Relaxed surfaces of Ge34Sb5 (P-1)

Miller indices refer to the conventional cell with roughly a = 6.9 Å, b = 8.0 Å, c = 35.4 Å, alpha = 90.0°, beta = 88.4°, gamma = 73.3°. A slab's termination, or an adsorbate's site, needn't be the most stable one. Unless it was free, the lattice is the bulk crystal's, which may come from another functional.

A (001) slab with H added as an adsorbate (68 Ge, 1 H and 10 Sb atoms), relaxed in RPBE with the first 70 atoms held:
79
Lattice="7.1565 0 0 2.3711 7.8879 0 0 0 48.1532" pbc="T T F"
Ge 2.192 6.331 5.639
Sb 4.664 5.036 5.954
Sb 3.416 1.001 6.062
Ge 0.794 0.673 6.521
Ge 4.434 2.946 7.659
Ge 5.862 6.715 7.682
Ge 8.293 6.101 7.973
Ge 6.833 2.228 8.112
Ge 8.137 4.006 9.383
Sb 6.776 0.058 9.809
Ge 4.601 7.156 9.826
Ge 3.35 3.301 9.892
Sb 3.751 0.997 11.248
Ge 4.616 5.054 11.211
Ge 7.038 4.44 11.633
Sb 6.837 1.923 12.783
Ge 8.232 6.423 12.79
Ge 3.368 5.456 13.381
Ge 2.262 1.475 13.475
Ge 3.433 3.318 14.739
Ge 4.647 7.179 14.729
Ge 7.06 6.509 15.074
Ge 5.811 2.59 15.203
Ge 5.81 0.404 16.473
Ge 7.034 4.394 16.467
Ge 2.239 3.651 16.928
Ge 3.421 7.589 16.902
Ge 2.245 1.487 18.226
Ge 3.432 5.448 18.233
Ge 4.628 0.776 18.669
Ge 5.818 4.734 18.655
Ge 5.821 2.577 19.97
Ge 7.004 6.515 19.986
Ge 1.046 1.858 20.415
Ge 2.232 5.802 20.421
Ge 2.238 3.649 21.732
Ge 3.423 7.594 21.733
Ge 4.623 2.936 22.165
Ge 5.804 6.878 22.174
Ge 4.628 0.784 23.479
Ge 5.809 4.725 23.488
Ge 7.01 0.067 23.921
Ge 8.194 4.012 23.922
Ge 1.044 1.859 25.232
Ge 2.23 5.804 25.238
Ge 3.428 1.146 25.667
Ge 4.611 5.085 25.683
Ge 4.614 2.928 26.998
Ge 5.804 6.886 26.984
Ge 7 2.214 27.42
Ge 8.188 6.175 27.427
Ge 8.193 4.011 28.726
Ge 7.011 0.072 28.751
Ge 3.398 3.267 29.186
Ge 4.622 7.258 29.181
Ge 4.621 5.072 30.45
Ge 3.372 1.152 30.579
Ge 5.785 0.482 30.924
Ge 7 4.344 30.914
Ge 8.17 6.186 32.178
Ge 7.064 2.205 32.272
Ge 2.2 1.239 32.864
Sb 3.595 5.739 32.87
Ge 3.394 3.221 34.02
Ge 5.817 2.607 34.442
Sb 6.681 6.664 34.405
Ge 5.831 0.505 35.827
Ge 7.082 4.36 35.762
Sb 3.656 7.604 35.844
Ge 2.295 3.656 36.271
Ge 2.168 1.542 37.625
Ge 3.52 5.473 37.565
Ge 4.553 0.846 37.989
Ge 5.923 4.708 37.969
Ge 2.471 6.647 39.544
Sb 5.741 2.582 39.644
Sb 6.925 6.605 39.626
Ge 0.955 1.195 39.837
H 2.936 5.844 40.81

A (001) slab (68 Ge and 10 Sb atoms), relaxed in RPBE with the first 70 atoms held:
78
Lattice="7.1565 0 0 2.3711 7.8879 0 0 0 48.1532" pbc="T T F"
Ge 2.192 6.331 5.639
Sb 4.664 5.036 5.954
Sb 3.416 1.001 6.062
Ge 0.794 0.673 6.521
Ge 4.434 2.946 7.659
Ge 5.862 6.715 7.682
Ge 8.293 6.101 7.973
Ge 6.833 2.228 8.112
Ge 8.137 4.006 9.383
Sb 6.776 0.058 9.809
Ge 4.601 7.156 9.826
Ge 3.35 3.301 9.892
Sb 3.751 0.997 11.248
Ge 4.616 5.054 11.211
Ge 7.038 4.44 11.633
Sb 6.837 1.923 12.783
Ge 8.232 6.423 12.79
Ge 3.368 5.456 13.381
Ge 2.262 1.475 13.475
Ge 3.433 3.318 14.739
Ge 4.647 7.179 14.729
Ge 7.06 6.509 15.074
Ge 5.811 2.59 15.203
Ge 5.81 0.404 16.473
Ge 7.034 4.394 16.467
Ge 2.239 3.651 16.928
Ge 3.421 7.589 16.902
Ge 2.245 1.487 18.226
Ge 3.432 5.448 18.233
Ge 4.628 0.776 18.669
Ge 5.818 4.734 18.655
Ge 5.821 2.577 19.97
Ge 7.004 6.515 19.986
Ge 1.046 1.858 20.415
Ge 2.232 5.802 20.421
Ge 2.238 3.649 21.732
Ge 3.423 7.594 21.733
Ge 4.623 2.936 22.165
Ge 5.804 6.878 22.174
Ge 4.628 0.784 23.479
Ge 5.809 4.725 23.488
Ge 7.01 0.067 23.921
Ge 8.194 4.012 23.922
Ge 1.044 1.859 25.232
Ge 2.23 5.804 25.238
Ge 3.428 1.146 25.667
Ge 4.611 5.085 25.683
Ge 4.614 2.928 26.998
Ge 5.804 6.886 26.984
Ge 7 2.214 27.42
Ge 8.188 6.175 27.427
Ge 8.193 4.011 28.726
Ge 7.011 0.072 28.751
Ge 3.398 3.267 29.186
Ge 4.622 7.258 29.181
Ge 4.621 5.072 30.45
Ge 3.372 1.152 30.579
Ge 5.785 0.482 30.924
Ge 7 4.344 30.914
Ge 8.17 6.186 32.178
Ge 7.064 2.205 32.272
Ge 2.2 1.239 32.864
Sb 3.595 5.739 32.87
Ge 3.394 3.221 34.02
Ge 5.817 2.607 34.442
Sb 6.681 6.664 34.405
Ge 5.831 0.505 35.827
Ge 7.082 4.36 35.762
Sb 3.656 7.604 35.844
Ge 2.295 3.656 36.271
Ge 3.593 5.434 37.539
Ge 2.131 1.563 37.678
Ge 4.562 0.945 37.97
Ge 5.992 4.722 37.987
Ge 2.479 6.977 39.145
Sb 7.007 6.661 39.589
Sb 5.762 2.631 39.688
Ge 1.079 1.334 40.013

A (001) slab with OH added as an adsorbate (68 Ge, 1 H, 1 O and 10 Sb atoms), relaxed in RPBE with the first 70 atoms held:
80
Lattice="7.1565 0 0 2.3711 7.8879 0 0 0 48.1532" pbc="T T F"
Ge 2.192 6.331 5.639
Sb 4.664 5.036 5.954
Sb 3.416 1.001 6.062
Ge 0.794 0.673 6.521
Ge 4.434 2.946 7.659
Ge 5.862 6.715 7.682
Ge 8.293 6.101 7.973
Ge 6.833 2.228 8.112
Ge 8.137 4.006 9.383
Sb 6.776 0.058 9.809
Ge 4.601 7.156 9.826
Ge 3.35 3.301 9.892
Sb 3.751 0.997 11.248
Ge 4.616 5.054 11.211
Ge 7.038 4.44 11.633
Sb 6.837 1.923 12.783
Ge 8.232 6.423 12.79
Ge 3.368 5.456 13.381
Ge 2.262 1.475 13.475
Ge 3.433 3.318 14.739
Ge 4.647 7.179 14.729
Ge 7.06 6.509 15.074
Ge 5.811 2.59 15.203
Ge 5.81 0.404 16.473
Ge 7.034 4.394 16.467
Ge 2.239 3.651 16.928
Ge 3.421 7.589 16.902
Ge 2.245 1.487 18.226
Ge 3.432 5.448 18.233
Ge 4.628 0.776 18.669
Ge 5.818 4.734 18.655
Ge 5.821 2.577 19.97
Ge 7.004 6.515 19.986
Ge 1.046 1.858 20.415
Ge 2.232 5.802 20.421
Ge 2.238 3.649 21.732
Ge 3.423 7.594 21.733
Ge 4.623 2.936 22.165
Ge 5.804 6.878 22.174
Ge 4.628 0.784 23.479
Ge 5.809 4.725 23.488
Ge 7.01 0.067 23.921
Ge 8.194 4.012 23.922
Ge 1.044 1.859 25.232
Ge 2.23 5.804 25.238
Ge 3.428 1.146 25.667
Ge 4.611 5.085 25.683
Ge 4.614 2.928 26.998
Ge 5.804 6.886 26.984
Ge 7 2.214 27.42
Ge 8.188 6.175 27.427
Ge 8.193 4.011 28.726
Ge 7.011 0.072 28.751
Ge 3.398 3.267 29.186
Ge 4.622 7.258 29.181
Ge 4.621 5.072 30.45
Ge 3.372 1.152 30.579
Ge 5.785 0.482 30.924
Ge 7 4.344 30.914
Ge 8.17 6.186 32.178
Ge 7.064 2.205 32.272
Ge 2.2 1.239 32.864
Sb 3.595 5.739 32.87
Ge 3.394 3.221 34.02
Ge 5.817 2.607 34.442
Sb 6.681 6.664 34.405
Ge 5.831 0.505 35.827
Ge 7.082 4.36 35.762
Sb 3.656 7.604 35.844
Ge 2.295 3.656 36.271
Ge 2.212 1.532 37.604
Ge 3.507 5.476 37.579
Ge 4.587 0.844 38.011
Ge 5.913 4.719 37.958
Ge 0.709 1.05 39.607
Sb 6.999 6.58 39.611
Sb 5.659 2.641 39.687
Ge 2.565 6.385 39.772
O 1.612 1.59 41.124
H 2.164 0.862 41.458

A (001) slab with OH added as an adsorbate (68 Ge, 1 H, 1 O and 10 Sb atoms), relaxed in RPBE with the first 70 atoms held:
80
Lattice="7.1565 0 0 2.3711 7.8879 0 0 0 48.1532" pbc="T T F"
Ge 2.192 6.331 5.639
Sb 4.664 5.036 5.954
Sb 3.416 1.001 6.062
Ge 0.794 0.673 6.521
Ge 4.434 2.946 7.659
Ge 5.862 6.715 7.682
Ge 8.293 6.101 7.973
Ge 6.833 2.228 8.112
Ge 8.137 4.006 9.383
Sb 6.776 0.058 9.809
Ge 4.601 7.156 9.826
Ge 3.35 3.301 9.892
Sb 3.751 0.997 11.248
Ge 4.616 5.054 11.211
Ge 7.038 4.44 11.633
Sb 6.837 1.923 12.783
Ge 8.232 6.423 12.79
Ge 3.368 5.456 13.381
Ge 2.262 1.475 13.475
Ge 3.433 3.318 14.739
Ge 4.647 7.179 14.729
Ge 7.06 6.509 15.074
Ge 5.811 2.59 15.203
Ge 5.81 0.404 16.473
Ge 7.034 4.394 16.467
Ge 2.239 3.651 16.928
Ge 3.421 7.589 16.902
Ge 2.245 1.487 18.226
Ge 3.432 5.448 18.233
Ge 4.628 0.776 18.669
Ge 5.818 4.734 18.655
Ge 5.821 2.577 19.97
Ge 7.004 6.515 19.986
Ge 1.046 1.858 20.415
Ge 2.232 5.802 20.421
Ge 2.238 3.649 21.732
Ge 3.423 7.594 21.733
Ge 4.623 2.936 22.165
Ge 5.804 6.878 22.174
Ge 4.628 0.784 23.479
Ge 5.809 4.725 23.488
Ge 7.01 0.067 23.921
Ge 8.194 4.012 23.922
Ge 1.044 1.859 25.232
Ge 2.23 5.804 25.238
Ge 3.428 1.146 25.667
Ge 4.611 5.085 25.683
Ge 4.614 2.928 26.998
Ge 5.804 6.886 26.984
Ge 7 2.214 27.42
Ge 8.188 6.175 27.427
Ge 8.193 4.011 28.726
Ge 7.011 0.072 28.751
Ge 3.398 3.267 29.186
Ge 4.622 7.258 29.181
Ge 4.621 5.072 30.45
Ge 3.372 1.152 30.579
Ge 5.785 0.482 30.924
Ge 7 4.344 30.914
Ge 8.17 6.186 32.178
Ge 7.064 2.205 32.272
Ge 2.2 1.239 32.864
Sb 3.595 5.739 32.87
Ge 3.394 3.221 34.02
Ge 5.817 2.607 34.442
Sb 6.681 6.664 34.405
Ge 5.831 0.505 35.827
Ge 7.082 4.36 35.762
Sb 3.656 7.604 35.844
Ge 2.295 3.656 36.271
Ge 2.171 1.543 37.626
Ge 3.52 5.473 37.564
Ge 4.562 0.853 37.992
Ge 5.926 4.715 37.974
Sb 6.908 6.618 39.636
Ge 2.493 6.739 39.558
Sb 5.749 2.589 39.65
Ge 1.015 1.281 39.885
O 3.125 5.927 41.09
H 2.812 5.01 41.168

A (001) slab (68 Ge and 10 Sb atoms), relaxed in RPBE with the first 70 atoms held:
78
Lattice="7.1565 0 0 2.3711 7.8879 0 0 0 48.1532" pbc="T T F"
Ge 2.192 6.331 5.639
Sb 4.664 5.036 5.954
Sb 3.416 1.001 6.062
Ge 0.794 0.673 6.521
Ge 4.434 2.946 7.659
Ge 5.862 6.715 7.682
Ge 8.293 6.101 7.973
Ge 6.833 2.228 8.112
Ge 8.137 4.006 9.383
Sb 6.776 0.058 9.809
Ge 4.601 7.156 9.826
Ge 3.35 3.301 9.892
Sb 3.751 0.997 11.248
Ge 4.616 5.054 11.211
Ge 7.038 4.44 11.633
Sb 6.837 1.923 12.783
Ge 8.232 6.423 12.79
Ge 3.368 5.456 13.381
Ge 2.262 1.475 13.475
Ge 3.433 3.318 14.739
Ge 4.647 7.179 14.729
Ge 7.06 6.509 15.074
Ge 5.811 2.59 15.203
Ge 5.81 0.404 16.473
Ge 7.034 4.394 16.467
Ge 2.239 3.651 16.928
Ge 3.421 7.589 16.902
Ge 2.245 1.487 18.226
Ge 3.432 5.448 18.233
Ge 4.628 0.776 18.669
Ge 5.818 4.734 18.655
Ge 5.821 2.577 19.97
Ge 7.004 6.515 19.986
Ge 1.046 1.858 20.415
Ge 2.232 5.802 20.421
Ge 2.238 3.649 21.732
Ge 3.423 7.594 21.733
Ge 4.623 2.936 22.165
Ge 5.804 6.878 22.174
Ge 4.628 0.784 23.479
Ge 5.809 4.725 23.488
Ge 7.01 0.067 23.921
Ge 8.194 4.012 23.922
Ge 1.044 1.859 25.232
Ge 2.23 5.804 25.238
Ge 3.428 1.146 25.667
Ge 4.611 5.085 25.683
Ge 4.614 2.928 26.998
Ge 5.804 6.886 26.984
Ge 7 2.214 27.42
Ge 8.188 6.175 27.427
Ge 8.193 4.011 28.726
Ge 7.011 0.072 28.751
Ge 3.398 3.267 29.186
Ge 4.622 7.258 29.181
Ge 4.621 5.072 30.45
Ge 3.372 1.152 30.579
Ge 5.785 0.482 30.924
Ge 7 4.344 30.914
Ge 8.17 6.186 32.178
Ge 7.064 2.205 32.272
Ge 2.2 1.239 32.864
Sb 3.595 5.739 32.87
Ge 3.394 3.221 34.02
Ge 5.817 2.607 34.442
Sb 6.681 6.664 34.405
Ge 5.831 0.505 35.827
Ge 7.082 4.36 35.762
Sb 3.656 7.604 35.844
Ge 2.295 3.656 36.271
Ge 2.283 1.526 37.588
Ge 3.471 5.48 37.64
Ge 5.897 4.714 37.944
Ge 4.607 0.701 38.026
Ge 0.544 0.806 39.189
Sb 5.726 2.571 39.629
Sb 7.002 6.487 39.68
Ge 2.625 6.243 39.966
